Relaxed structures: amorphous SiO2/HfO2 with an oxide layer of 50% Be and 50% Sr

Each slab has the added oxide between SiO2 below and HfO2 above. Learned potentials melted, quenched and relaxed it. DFT then relaxed only its middle, for up to 12 steps.

A slab (Be4Hf24O104Si24Sr4), relaxed in r2SCAN:
160
Lattice="10.5 0 0 0 10.5 0 0 0 28" pbc="T T F"
O 8.869 8.301 5.114
O 10.175 5.834 5.236
O 0.759 0.532 5.372
O 0.396 3.266 5.417
O 6.502 7.397 5.362
O 6.655 10.052 5.365
O 6.299 2.237 5.501
O 8.28 4 5.516
O 0.887 8.255 5.676
Si 10.03 7.358 5.802
Si 7.415 8.677 5.759
Si 9.808 4.388 5.91
O 5.803 4.938 5.914
Si 6.811 3.659 6.108
Si 0.844 1.93 6.223
Si 6.358 0.833 6.346
Si 0.954 9.727 6.358
Si 6.037 6.415 6.557
O 2.39 1.992 6.785
O 2.43 9.941 7.026
O 4.859 0.7 7.062
O 7.738 0.859 7.244
O 4.779 7.23 7.199
O 10.222 1.77 7.422
O 9.678 7.114 7.366
O 7.6 8.695 7.401
O 10.159 9.803 7.38
Si 3.263 0.778 7.496
O 9.866 4.404 7.525
O 6.827 3.411 7.704
O 7.197 6.24 7.716
Si 9.21 0.554 7.891
Si 8.287 7.394 8.134
O 2.878 5.903 8.266
O 4.265 3.652 8.523
Si 3.914 7.117 8.542
O 1.615 3.758 8.592
Si 5.803 3.408 8.93
Si 0.116 4.207 8.932
O 2.96 8.356 9.033
O 3.155 0.884 9.106
Si 2.965 4.484 9.12
O 8.98 0.349 9.464
O 5.877 1.926 9.576
O 8.611 7.47 9.698
O 10.495 5.597 9.763
O 4.968 6.924 9.789
O 10.105 3.09 10.013
O 6.349 4.442 10.052
Si 9.905 6.902 10.503
Si 2.233 8.328 10.473
O 0.676 7.923 10.556
Si 2.887 0.778 10.676
O 2.975 4.61 10.689
Si 8.668 0.21 11.044
Si 5.799 1.526 11.121
O 2.253 9.832 11.105
O 1.749 1.812 11.18
O 7.074 0.563 11.351
Si 0.238 2.436 11.353
Si 4.726 7.048 11.408
O 3.066 7.33 11.446
O 4.32 0.897 11.471
Si 6.25 4.411 11.66
O 9.707 1.259 11.786
O 8.996 9.356 11.783
O 9.516 6.505 12.01
O 5.771 2.888 12.054
O 5.207 5.59 12.132
O 7.725 4.612 12.273
O 5.468 8.111 12.277
O 0.307 3.412 12.63
Sr 1.88 5.436 12.681
Si 8.507 5.799 13.098
Sr 0.438 9.656 13.251
Sr 7.211 9.283 13.455
Be 9.785 3.565 13.771
O 7.459 6.771 13.768
O 1.055 7.385 13.937
O 7.104 1.089 14.14
O 3.533 6.742 14.068
O 9.519 5.07 14.153
Be 2.49 7.825 14.325
Sr 5.053 2.167 14.499
Hf 5.432 6.507 14.469
O 5.789 4.507 14.74
O 2.506 9.332 14.798
Be 7.869 2.028 15.011
O 9.277 2.782 14.972
Be 0.041 7.329 15.082
O 9.678 8.671 15.178
O 5.857 8.396 15.276
O 7.037 2.529 16.27
O 0.135 6.233 16.252
O 4.368 0.542 16.422
Hf 9.649 4.334 16.413
O 4.873 6.102 16.443
O 0.652 0.588 16.49
Hf 2.496 9.978 16.636
O 7.806 5.323 16.715
O 4.18 3.222 16.774
Hf 5.92 4.285 16.821
Hf 5.834 9.548 16.838
O 7.753 10.404 16.778
Hf 9.664 9.629 16.922
O 0.916 3.539 17.009
O 1.125 8.683 17.423
O 3.872 8.733 17.471
O 9.195 2.918 17.887
Hf 0.556 1.919 18.048
Hf 7.635 1.653 18.066
Hf 4.4 1.811 18.114
Hf 0.648 6.86 18.107
Hf 4.362 6.935 18.143
O 6.278 8.052 18.078
O 9.243 8.057 18.056
Hf 7.779 6.683 18.2
O 2.481 0.911 18.426
O 6.087 2.947 18.507
O 2.503 6.101 18.537
O 5.904 0.391 18.592
O 9.523 0.494 18.613
O 9.58 5.589 18.649
O 5.962 5.592 18.661
O 0.736 1.659 20.266
O 4.239 1.655 20.265
O 7.744 1.658 20.27
O 0.739 6.91 20.278
O 4.241 6.905 20.275
O 7.747 6.907 20.274
O 0.743 4.383 20.474
O 4.239 4.378 20.463
O 7.744 4.381 20.469
O 0.743 9.63 20.466
O 4.244 9.628 20.46
O 7.747 9.63 20.463
Hf 2.494 0.245 20.745
Hf 5.995 0.245 20.749
Hf 9.495 0.249 20.752
Hf 2.492 5.497 20.761
Hf 5.992 5.496 20.755
Hf 9.493 5.499 20.762
Hf 0.741 2.907 21.856
Hf 4.24 2.907 21.851
Hf 7.742 2.91 21.856
Hf 0.744 8.163 21.861
Hf 4.245 8.161 21.855
Hf 7.746 8.162 21.856
O 2.489 1.614 22.217
O 5.991 1.614 22.222
O 9.491 1.617 22.226
O 2.494 6.868 22.232
O 5.997 6.866 22.226
O 9.493 6.869 22.236
O 2.493 4.056 22.288
O 5.988 4.056 22.279
O 9.491 4.058 22.288
O 2.497 9.311 22.279
O 5.995 9.308 22.277
O 9.495 9.313 22.283

A slab (Be4Hf24O104Si24Sr4), relaxed in r2SCAN:
160
Lattice="10.5 0 0 0 10.5 0 0 0 28" pbc="T T F"
O 4.819 0.511 5.161
O 2.461 5.691 5.325
O 5.513 8.206 5.313
O 1.726 8.403 5.428
O 7.354 10.024 5.429
O 10.147 10.12 5.401
O 2.208 0.648 5.489
O 3.628 3.132 5.515
O 5.112 5.533 5.502
O 7.657 6.452 5.466
O 10.402 6.494 5.695
Si 3.611 1.467 5.838
Si 5.764 9.775 5.756
Si 3.704 4.766 5.928
Si 6.106 6.777 5.905
Si 1.202 9.896 5.908
Si 1.471 6.856 5.962
Si 8.765 9.824 6.246
Si 8.962 6.721 6.437
O 8.879 8.307 6.842
O 8.666 0.412 7.435
O 3.866 1.414 7.438
O 5.441 9.821 7.363
O 3.632 4.993 7.548
O 6.324 6.992 7.51
O 1.096 9.805 7.512
O 8.414 3.063 7.583
O 1.766 6.825 7.571
O 8.94 5.704 7.716
Si 7.987 1.631 8.232
Si 5.03 0.634 8.255
O 6.371 1.542 8.305
Si 3.048 6.274 8.393
Si 8.961 4.293 8.513
O 4.09 7.516 8.591
O 0.04 3.918 8.874
O 0.479 1.388 9.005
Si 5.609 7.098 8.973
Si 1.032 10.375 9.001
O 2.531 10.414 9.626
O 5.03 0.143 9.794
O 8.391 1.699 9.83
Si 0.645 2.774 9.81
O 2.446 5.695 9.765
O 5.47 5.731 9.872
O 6.218 8.247 9.927
O 8.246 4.304 9.957
O 0.145 9.439 9.981
O 2.183 2.889 10.249
Si 5.6 9.468 10.818
Si 8.549 2.958 10.861
O 10.214 2.893 11.201
Si 3.066 10.346 11.154
Si 2.168 6.136 11.309
O 1.583 7.637 11.276
O 4.425 3.687 11.382
Si 4.971 5.246 11.376
Si 0.66 8.929 11.435
O 4.097 9.139 11.468
Si 3.099 2.778 11.579
O 3.658 1.247 11.766
O 3.707 6.139 11.906
O 6.532 9.812 12.029
O 1.719 10.046 12.048
O 7.609 3.022 12.119
O 1.119 5.23 12.083
O 6.205 5.366 12.394
O 9.958 8.784 12.452
Be 0.631 3.833 12.594
O 2.139 3.04 12.855
Be 7.053 4.216 13.002
Sr 6.19 1.333 13.403
Sr 6.609 7.62 13.559
O 9.036 6.588 13.669
O 10.084 3.827 13.751
Si 9.679 8.063 13.893
O 7.07 3.807 14.457
Sr 2.739 9.399 14.492
O 8.322 1.073 14.61
O 8.55 8.917 14.625
O 0.557 7.721 14.712
O 4.507 7.799 14.688
Hf 2.603 2.794 14.949
Hf 10.481 5.59 14.854
O 4.559 3.01 15.017
O 1.855 1.031 15.09
O 5.268 0.063 15.169
Hf 8.847 2.897 15.179
O 1.622 4.467 15.326
Be 8.325 10.242 15.338
O 5.8 5.954 15.989
O 9.19 4.805 16.06
Si 4.722 7.188 16.14
Hf 5.831 3.937 16.246
O 10.379 2.429 16.448
O 7.412 2.744 16.814
O 3.295 6.794 16.847
O 1.823 9.548 16.754
O 7.838 10.078 16.809
Hf 5.862 10.425 16.936
O 2.357 2.622 17.044
O 0.589 6.032 16.987
O 5.406 8.426 17.106
Hf 1.156 0.867 17.236
Hf 0.832 4.073 17.419
Hf 1.292 7.817 17.509
O 4.509 4.114 17.801
O 4.863 1.292 17.898
O 10.018 8.268 18.186
O 9.963 0.719 18.328
Sr 8.66 6.016 18.392
Be 6.039 7.762 18.404
Hf 3.571 2.464 18.731
Hf 8.394 2.56 18.704
O 9.937 3.863 18.711
Hf 3.605 5.88 18.737
O 5.369 6.497 18.689
Hf 8.709 9.691 18.715
O 2.139 1.029 19
O 7.347 8.113 19.044
O 2.211 4.262 19.053
O 2.231 7.452 19.15
O 7.4 0.766 19.179
O 7.298 4.086 19.193
O 3.392 2.495 20.814
O 8.644 2.495 20.832
O 3.387 5.994 20.813
O 8.639 5.999 20.831
O 3.393 9.508 20.815
O 8.648 9.505 20.832
O 0.862 2.495 21.018
O 6.118 2.497 21.024
O 0.859 5.994 21.015
O 6.114 5.999 21.018
O 0.865 9.497 21.02
O 6.119 9.5 21.023
Hf 1.979 0.747 21.3
Hf 7.234 0.748 21.317
Hf 1.976 4.245 21.298
Hf 7.23 4.248 21.314
Hf 1.974 7.746 21.296
Hf 7.229 7.748 21.315
Hf 4.639 2.497 22.405
Hf 9.896 2.493 22.415
Hf 4.638 5.997 22.402
Hf 9.893 5.993 22.414
Hf 4.642 9.5 22.403
Hf 9.898 9.495 22.415
O 0.545 0.744 22.835
O 5.788 0.747 22.837
O 8.602 0.748 22.793
O 3.348 0.752 22.776
O 0.541 4.244 22.832
O 3.345 4.248 22.771
O 5.784 4.25 22.832
O 8.598 4.246 22.788
O 0.541 7.742 22.83
O 3.345 7.749 22.765
O 5.784 7.747 22.833
O 8.599 7.748 22.788

A slab (Be4Hf24O104Si24Sr4), relaxed in r2SCAN:
160
Lattice="10.5 0 0 0 10.5 0 0 0 28" pbc="T T F"
O 3.032 5.545 5.079
O 1.016 7.548 5.114
O 3.666 2.724 5.156
O 10.329 9.98 5.304
O 8.821 7.913 5.38
O 4.324 0.111 5.54
O 6.169 8.656 5.504
O 1.853 0.997 5.687
O 6.963 6.157 5.744
O 3.54 8.05 5.742
O 9.912 2.078 5.8
Si 3.625 4.202 5.846
Si 2.386 6.914 5.761
Si 10.304 8.427 5.782
Si 3.38 1.358 6.008
Si 7.364 7.682 6.048
Si 0.332 0.782 6.123
Si 4.714 9.126 6.085
O 7.902 3.769 6.232
O 5.187 4.408 6.213
O 10.488 4.592 6.524
Si 6.7 4.818 6.59
Si 9.413 3.357 6.668
O 2.556 3.998 7.069
O 1.871 6.428 7.245
O 10.494 8.426 7.413
Si 1.29 4.928 7.481
O 3.558 1.579 7.614
O 7.48 7.823 7.647
O 0.295 0.471 7.726
O 4.841 9.188 7.687
O 6.892 0.596 7.872
O 9.469 2.91 8.229
O 6.757 5.049 8.201
Si 10.331 9.633 8.502
Si 5.771 10.227 8.575
O 4.723 3.605 8.829
Si 4.068 2.153 8.976
O 0.863 4.681 9.03
Si 7.68 8.323 9.189
O 8.902 9.441 9.211
Si 5.537 4.936 9.33
O 5.037 0.923 9.519
O 4.69 6.231 9.458
Si 10.092 3.778 9.551
Sr 7.418 1.999 9.708
O 6.412 9.2 9.689
O 0.951 9.549 9.696
O 2.812 2.229 9.964
O 8.976 4.74 10.19
O 7.953 7.116 10.226
O 10.421 2.647 10.614
Sr 2.622 6.409 10.629
O 6.126 4.152 10.705
Si 8.688 6.031 11.206
Si 1.292 9.946 11.247
O 2.81 0.081 11.438
Si 3.123 1.698 11.463
O 3.61 4.629 11.583
O 10.119 6.648 11.63
O 0.22 0.505 11.845
O 4.607 2.209 11.925
Si 4.933 3.864 11.878
O 1.323 8.546 12.016
Si 0.394 2.12 12.129
O 1.989 2.322 12.397
O 7.848 5.565 12.488
Si 0.575 7.303 12.827
O 1.776 6.311 13.096
O 5.612 4.307 13.249
O 10.229 2.937 13.276
Si 6.897 5.172 13.786
O 10.217 7.864 14.063
O 6.304 6.495 14.458
O 9.308 10.447 14.519
Sr 3.712 6.257 14.636
O 7.48 4.13 14.868
Be 9.65 9.091 14.938
O 7.36 1.587 15.041
Hf 0.663 3.414 15.135
Sr 3.566 0.655 15.18
O 2.54 2.758 15.233
O 10.102 5.082 15.179
Be 6.532 2.79 15.379
O 4.608 8.426 15.517
Si 8.758 1.038 15.556
O 9.993 2.095 15.802
O 5.112 2.638 15.918
Be 8.616 4.654 15.878
Hf 0.125 6.898 16.057
O 2.039 7.336 16.071
Be 5.661 9.44 16.085
O 7.123 9.032 16.173
O 8.295 6.094 16.4
Hf 6.625 7.2 16.418
O 9.699 8.634 16.395
O 4.633 5.18 16.768
O 2.067 10.053 16.809
Hf 3.572 3.389 16.944
O 1.659 4.433 16.852
O 4.919 10.368 16.969
O 8.567 0.676 17.188
O 8.582 3.839 17.278
Hf 3.347 8.509 17.329
O 5.249 7.592 17.869
O 10.484 6.577 18.003
Hf 8.578 9.294 18.106
O 3.392 1.764 18.157
O 7.825 7.464 18.296
Hf 8.805 2.334 18.523
Hf 8.565 5.606 18.519
Hf 1.582 0.423 18.562
O 0.209 1.814 18.575
Hf 1.497 5.402 18.632
O 2.906 6.885 18.562
Hf 5.346 0.779 18.698
Hf 4.805 5.843 18.675
O 6.779 2.078 18.777
O 3.335 4.367 19.022
O 6.693 4.966 19.009
O 10.357 9.622 19.043
O 3.277 9.668 19.099
O 6.804 9.85 19.08
O 10.181 4.377 19.187
O 1.537 0.441 20.738
O 5.044 0.443 20.733
O 8.547 0.437 20.742
O 1.533 5.688 20.738
O 5.043 5.688 20.734
O 8.539 5.687 20.738
O 1.537 3.164 20.927
O 5.04 3.166 20.927
O 8.538 3.159 20.927
O 1.542 8.416 20.929
O 5.045 8.418 20.918
O 8.547 8.413 20.929
Hf 3.288 4.284 21.22
Hf 6.792 4.284 21.221
Hf 10.287 4.283 21.22
Hf 3.294 9.535 21.216
Hf 6.798 9.536 21.216
Hf 10.294 9.536 21.227
Hf 1.54 1.699 22.319
Hf 5.042 1.701 22.316
Hf 8.54 1.699 22.322
Hf 1.538 6.95 22.318
Hf 8.54 6.948 22.32
Hf 5.041 6.953 22.311
O 3.296 0.411 22.683
O 6.792 0.412 22.685
O 10.295 0.41 22.699
O 3.289 2.852 22.747
O 10.288 2.851 22.747
O 3.289 5.663 22.684
O 6.792 5.662 22.69
O 10.289 5.659 22.69
O 3.295 8.102 22.741
O 6.789 8.103 22.741
O 6.789 2.853 22.751
O 10.291 8.101 22.754

A slab (Be4Hf24O104Si24Sr4), relaxed in r2SCAN:
160
Lattice="10.5 0 0 0 10.5 0 0 0 28" pbc="T T F"
O 9.397 2.346 5.06
O 0.727 4.237 5.094
O 8.346 4.826 5.067
O 1.41 1.772 5.53
Si 9.644 3.925 5.462
O 10.32 10.194 5.551
O 3.377 3.662 5.738
O 6.551 6.678 5.674
Si 10.37 1.303 5.846
Si 1.814 3.294 5.941
O 2.364 9.515 6.055
Si 7.235 5.285 6.184
O 6.019 4.172 6.329
O 4.699 8.564 6.279
Si 0.819 9.331 6.506
O 4.219 6.012 6.599
Si 4.443 4.417 6.722
Si 5.361 7.169 6.666
O 0.429 7.787 6.834
O 9.6 4.135 7.049
Si 3.451 9.07 7.184
O 9.992 1.498 7.428
O 1.483 3.366 7.538
O 7.773 5.666 7.693
O 2.749 7.837 8.021
O 0.869 9.965 8.006
O 4.112 3.984 8.246
Si 0.24 4.218 8.168
Si 1.226 7.245 8.183
O 5.928 7.349 8.194
O 4.053 10.207 8.186
O 0.948 5.666 8.279
Si 10.428 0.563 8.681
Si 7.085 6.437 8.91
O 9.009 10.422 9.194
O 10.185 3.768 9.607
O 0.771 7.864 9.595
Si 3.49 4.31 9.699
O 8.268 7.164 9.711
Si 4.738 9.941 9.685
O 6.375 10.138 9.717
O 3.289 5.935 9.813
O 0.632 1.377 9.885
O 6.445 5.407 9.975
O 2.2 3.469 10.107
O 4.347 8.434 10.206
Si 7.885 10.293 10.347
Si 0.746 2.876 10.512
O 4.06 0.509 10.704
O 4.547 3.944 10.868
Si 3.711 7.107 10.861
Si 0.882 8.03 11.189
Si 5.63 5.06 11.317
Si 8.54 7.487 11.291
O 8.261 9.064 11.339
O 8.046 1.024 11.4
O 10.111 7.086 11.699
O 2.363 7.485 11.723
O 0.665 9.508 11.694
O 4.813 6.383 11.853
O 0.428 3.137 12.047
Si 4.237 0.551 12.325
O 6.523 4.208 12.376
O 7.69 6.673 12.35
O 5.322 1.754 12.67
Sr 9.038 4.653 12.686
O 5.027 9.697 12.769
Si 8.393 0.874 13.011
Be 0.278 9.941 13.084
O 2.915 0.694 13.219
Si 6.273 2.863 13.304
O 9.948 0.715 13.41
O 7.826 2.363 13.508
O 7.524 10.24 13.754
Be 6.016 10.12 13.886
Sr 1.562 2.457 14.015
O 0.686 8.975 14.246
Sr 3.311 8.742 14.401
O 5.704 3.376 14.707
Sr 7.263 7.565 14.662
O 2.846 4.515 14.851
O 8.209 5.109 14.921
Be 4.451 4.403 15.215
Be 6.745 4.572 15.312
O 5.538 5.672 15.327
O 5.407 9.913 15.253
Si 0.359 8.164 15.584
O 9.512 7.324 15.833
O 1.582 7.161 15.89
Hf 2.276 5.312 16.593
O 0.286 4.607 16.668
O 4.158 4.122 16.828
Hf 8.889 5.462 16.831
O 0.319 9.361 16.803
O 3.31 9.36 16.824
O 7.101 4.249 16.889
O 7.522 9.517 16.899
Hf 5.616 0.235 17.035
O 3.755 1.392 17.038
O 0.328 1.53 16.955
O 7.332 1.495 17.003
O 7.219 6.805 17.093
O 3.79 6.654 17.166
Hf 9.024 0.325 17.398
Hf 2.036 0.292 17.479
Hf 5.531 5.604 17.47
O 2.119 4.087 18.325
Hf 0.322 3.109 18.377
O 5.473 9.328 18.429
Hf 3.877 2.906 18.469
Hf 7.249 2.943 18.489
O 9.036 4.099 18.455
Hf 3.66 8.174 18.469
Hf 7.329 8.241 18.486
Hf 0.295 8.141 18.637
O 9.177 6.862 18.799
O 9.121 9.449 18.839
O 5.567 1.589 18.903
O 9.05 1.63 18.944
O 5.558 4.13 18.914
O 1.895 6.911 18.927
O 1.94 9.469 18.942
O 2.033 1.673 18.981
O 5.547 6.951 19.031
O 0.282 2.803 20.615
O 3.788 2.799 20.613
O 7.288 2.801 20.614
O 0.281 8.054 20.628
O 3.787 8.051 20.625
O 7.289 8.053 20.627
O 0.289 0.275 20.814
O 3.789 0.272 20.811
O 7.29 0.273 20.814
O 0.29 5.528 20.821
O 3.79 5.526 20.817
O 7.292 5.526 20.819
Hf 2.039 1.388 21.096
Hf 5.541 1.387 21.096
Hf 9.039 1.391 21.099
Hf 2.04 6.64 21.11
Hf 5.542 6.639 21.11
Hf 9.039 6.644 21.114
Hf 7.291 4.05 22.202
Hf 0.29 4.052 22.202
Hf 3.79 4.05 22.199
Hf 0.289 9.307 22.209
Hf 3.79 9.306 22.206
Hf 7.29 9.305 22.208
O 2.039 2.758 22.567
O 5.54 2.757 22.569
O 9.038 2.758 22.574
O 2.043 5.198 22.633
O 5.54 5.197 22.632
O 9.041 5.199 22.634
O 2.037 8.011 22.581
O 5.539 8.01 22.582
O 9.037 8.011 22.589
O 2.041 10.453 22.627
O 5.538 10.453 22.628
O 9.04 10.454 22.63

A slab (Be4Hf24O104Si24Sr4), relaxed in r2SCAN:
160
Lattice="10.5 0 0 0 10.5 0 0 0 28" pbc="T T F"
O 9.19 0.723 5.106
O 6.332 1.3 5.085
O 3.861 0.31 5.248
O 1.359 10.039 5.331
O 3.289 8.157 5.512
O 3.444 5.372 5.664
Si 7.74 1.018 5.859
Si 4.929 1.329 5.939
Si 2.856 9.693 5.894
Si 10.483 0.13 5.977
O 4.402 2.863 6.019
Si 3.821 6.833 6.291
O 5.456 6.79 6.308
Si 3.469 4.04 6.614
O 7.414 4.981 6.578
O 7.447 10.14 6.641
O 1.947 3.514 6.664
O 8.003 7.577 6.674
O 0.426 1.409 6.847
O 7.867 2.301 6.846
O 9.841 3.925 6.812
O 9.927 9.384 6.85
Si 6.879 6.454 7.003
Si 0.567 2.962 7.238
Si 8.284 3.799 7.274
Si 8.409 9.022 7.279
O 5.157 0.792 7.472
O 3.045 9.826 7.524
O 3.082 6.84 7.769
O 3.98 4.497 8.119
O 5.314 8.679 8.292
Si 4.472 10.071 8.298
O 6.716 6.516 8.622
O 0.556 2.949 8.856
O 8.104 3.951 8.865
O 8.279 9.181 8.871
Si 3.417 5.805 8.98
O 9.592 0.847 9.302
Si 5.791 7.57 9.451
O 1.78 0.71 9.634
Si 0.442 1.602 9.764
O 4.25 10.456 9.837
O 4.51 6.579 9.897
O 2.155 5.481 9.983
Si 8.627 10.256 10.022
Si 8.061 4.226 10.424
Si 2.987 0.483 10.684
O 7.402 0.591 10.703
O 6.323 8.203 10.782
O 7.92 5.783 10.867
O 6.901 3.25 11.003
O 9.483 3.806 11.13
O 9.508 9.545 11.18
O 10.441 6.424 11.32
O 0.343 1.746 11.397
O 3.432 1.886 11.363
Si 1.532 6.002 11.406
Si 7.125 1.815 11.733
O 2.352 7.338 11.836
O 2.661 9.917 11.841
Si 8.97 6.281 12.001
Be 1.779 8.721 12.067
Si 9.867 2.713 12.269
Sr 4.736 8.025 12.434
O 5.788 1.532 12.601
O 8.447 2.019 12.686
Si 4.272 2.143 12.712
O 1.613 5.014 12.675
Si 9.592 9.066 12.718
O 8.674 7.697 12.807
O 4.321 3.735 12.94
O 0.646 8.753 13.095
O 8.727 5.234 13.22
O 0.263 2.957 13.607
Be 1.417 3.975 13.742
O 9.177 10.112 13.842
O 3.513 1.438 13.966
O 4.126 6.165 14.004
Si 4.15 4.613 14.297
O 5.41 9.554 14.337
Sr 0.837 0.584 14.449
Sr 1.865 6.844 14.624
O 2.593 4.135 14.945
Hf 8.432 5.429 15.135
Hf 4.252 0.147 15.336
O 5.304 4.119 15.331
Sr 7.527 9.394 15.287
O 2.584 9.605 15.382
O 10.23 5.098 15.615
O 7.933 7.056 16.151
O 7.969 3.933 16.377
O 4.036 1.939 16.746
O 6.918 1.566 16.837
O 0.722 2.286 16.771
O 3.721 7.269 16.836
O 0.978 7.453 16.805
Hf 2.55 3.411 17.029
Hf 6.009 3.52 17.107
O 0.422 9.905 17.234
Hf 9.817 3.859 17.325
Hf 2.405 8.846 17.293
O 4.529 9.815 17.262
O 7.405 9.272 17.685
O 4.027 4.48 17.758
O 1.187 4.716 17.864
O 6.3 5.493 17.952
Be 9.757 9.362 18.14
Hf 7.669 7.03 18.166
Be 5.834 9.264 18.17
O 9.216 5.554 18.284
Hf 4.359 6.362 18.389
Hf 0.648 1.066 18.492
Hf 0.56 6.533 18.463
Hf 7.494 0.817 18.577
Hf 4.169 0.984 18.595
O 2.413 10.414 18.672
O 9.369 0.102 18.927
O 2.416 2.436 18.878
O 5.818 2.55 18.941
O 9.458 2.615 18.857
O 5.787 7.819 18.89
O 9.517 7.982 18.851
O 2.392 7.546 18.999
O 5.814 10.445 19.22
O 0.632 1.394 20.602
O 4.128 1.395 20.604
O 7.63 1.394 20.603
O 0.632 6.645 20.606
O 4.129 6.644 20.607
O 7.627 6.646 20.607
O 0.629 3.916 20.795
O 4.13 3.916 20.799
O 7.63 3.916 20.797
O 0.629 9.166 20.797
O 4.132 9.168 20.796
O 7.628 9.166 20.8
Hf 2.379 2.798 21.087
Hf 5.879 2.799 21.087
Hf 9.379 2.798 21.087
Hf 2.38 8.049 21.09
Hf 5.878 8.047 21.093
Hf 9.379 8.048 21.091
Hf 0.63 0.133 22.183
Hf 4.131 0.133 22.185
Hf 7.63 0.132 22.186
Hf 0.63 5.382 22.185
Hf 4.129 5.382 22.188
Hf 7.63 5.382 22.186
O 2.378 1.422 22.56
O 5.88 1.416 22.555
O 9.379 1.418 22.556
O 2.377 4.231 22.614
O 5.88 4.227 22.616
O 9.38 4.229 22.614
O 2.379 6.673 22.563
O 5.877 6.668 22.562
O 9.38 6.669 22.56
O 2.381 9.482 22.613
O 5.879 9.476 22.621
O 9.38 9.479 22.618

A slab (Be4Hf24O104Si24Sr4), relaxed in r2SCAN:
160
Lattice="10.5 0 0 0 10.5 0 0 0 28" pbc="T T F"
O 3.067 4.83 5.06
O 4.667 7.1 5.128
O 5.625 4.54 5.179
O 2.52 8.545 5.255
O 5.421 1.825 5.44
O 1.335 2.779 5.469
O 0.708 10.421 5.512
Si 4.436 5.567 5.574
O 0.04 7.7 5.589
O 4.965 9.688 5.572
O 9.241 5.176 5.7
O 7.597 3.036 5.939
Si 4.02 8.399 5.864
O 3.071 0.876 5.961
Si 5.995 3.208 6.044
Si 1.106 8.886 5.972
Si 1.522 1.25 6.075
Si 2.011 4.146 6.102
Si 4.64 0.647 6.206
Si 10.241 6.297 6.367
O 1.077 5.396 6.556
Si 8.636 4.002 6.669
O 4.352 5.691 7.194
O 9.753 3.099 7.41
O 2.792 3.655 7.455
O 3.855 8.33 7.494
O 1.115 1.322 7.62
O 5.402 3.393 7.569
O 1.316 8.785 7.599
O 5.012 0.699 7.79
O 7.817 4.798 7.826
O 9.558 6.74 7.787
Si 4.153 4.334 8.053
Si 10.461 2.067 8.428
Si 2.661 8.774 8.516
Si 8.626 5.834 8.755
O 6.181 9.171 8.851
O 9.215 1.189 9.016
Si 4.986 10.281 9.104
O 7.579 6.975 9.328
O 3.387 9.982 9.308
O 4.104 4.639 9.597
O 2.371 7.633 9.618
O 0.744 2.692 9.704
Si 7.354 8.479 9.748
O 8.768 9.325 9.879
O 9.147 5.056 10.034
Si 9.066 0.345 10.393
O 5.394 0.412 10.558
Be 10.413 4.748 10.827
O 1.135 5.574 10.797
Si 2.007 6.878 11.027
Si 4.395 5.021 11.143
O 10.347 0.802 11.295
Si 0.548 2.316 11.291
O 6.74 8.704 11.275
O 7.788 0.714 11.374
O 5.871 5.501 11.474
O 3.473 6.304 11.625
Si 6.455 10.298 11.621
O 10.091 3.506 11.8
O 4.111 3.627 11.916
Sr 7.644 4.054 11.997
O 1.922 2.252 12.106
O 1.415 7.928 12.062
O 4.041 1.142 12.937
Si 3.322 2.598 12.864
Be 0.576 8.735 12.975
Sr 5.473 7.277 13.129
O 6.03 10.121 13.163
O 7.985 5.954 13.603
O 1.252 10.099 13.55
O 9.781 8.241 13.753
Si 4.715 0.158 14.03
Be 8.966 6.984 14.162
O 6.202 3.678 14.308
O 0.605 2.494 14.374
O 3.358 3.143 14.382
O 3.836 9.358 14.398
Si 0.741 0.858 14.495
Be 2.317 9.522 14.761
O 9.735 0.35 14.864
O 5.266 0.95 15.317
O 9.109 3.882 15.349
Hf 7.327 4.951 15.255
Si 0.21 3.695 15.425
O 5.743 6.323 15.381
O 1.98 0.626 15.577
O 1.008 5.104 15.551
O 1.474 8.359 15.555
Hf 4.857 2.88 15.727
Hf 9.965 8.956 15.707
O 8.949 7.003 15.769
Sr 8.514 1.56 16.642
O 6.64 3.121 16.823
Hf 1.596 6.626 16.78
O 0.42 2.953 16.911
O 4.17 4.491 17
O 8.38 9.286 17.041
O 0.153 0.039 17.184
O 7.211 5.489 17.322
Hf 5.163 6.325 17.281
O 3.396 7.273 17.318
O 3.603 1.988 17.387
Hf 1.698 1.425 17.556
O 0.089 7.774 17.616
Hf 8.46 7.048 17.794
O 6.335 7.88 18.054
Sr 3.81 9.441 18.388
O 1.424 5.523 18.496
O 8.825 3.005 18.651
Hf 7.04 3.911 18.719
Hf 3.813 3.601 18.819
Hf 0.066 4.022 18.825
Hf 10.33 9.488 18.83
Hf 7.213 9.566 18.825
O 1.745 0.059 19.126
O 1.781 2.87 19.081
O 9.049 5.548 19.125
O 5.602 0.097 19.186
O 8.84 0.319 19.227
O 5.281 5.394 19.174
O 5.484 2.8 19.264
O 8.75 8.223 19.389
O 0.129 4.318 20.87
O 3.627 4.316 20.871
O 7.126 4.317 20.869
O 0.128 9.568 20.868
O 3.627 9.566 20.869
O 7.128 9.567 20.866
O 0.13 1.595 21.063
O 3.629 1.594 21.064
O 7.128 1.594 21.062
O 0.129 6.844 21.063
O 3.628 6.843 21.066
O 7.129 6.843 21.062
Hf 1.878 0.481 21.353
Hf 5.378 0.481 21.352
Hf 8.879 0.481 21.351
Hf 1.877 5.73 21.355
Hf 5.378 5.73 21.354
Hf 8.879 5.731 21.354
Hf 0.129 3.066 22.452
Hf 3.629 3.066 22.454
Hf 7.128 3.066 22.453
Hf 0.129 8.318 22.453
Hf 3.63 8.316 22.453
Hf 7.129 8.316 22.45
O 1.876 4.361 22.829
O 5.378 4.362 22.829
O 8.878 4.359 22.826
O 1.876 9.611 22.827
O 5.379 9.612 22.826
O 8.877 9.61 22.824
O 1.879 1.919 22.877
O 5.378 1.92 22.877
O 8.878 1.919 22.876
O 1.878 7.17 22.879
O 5.38 7.171 22.876
O 8.879 7.169 22.878
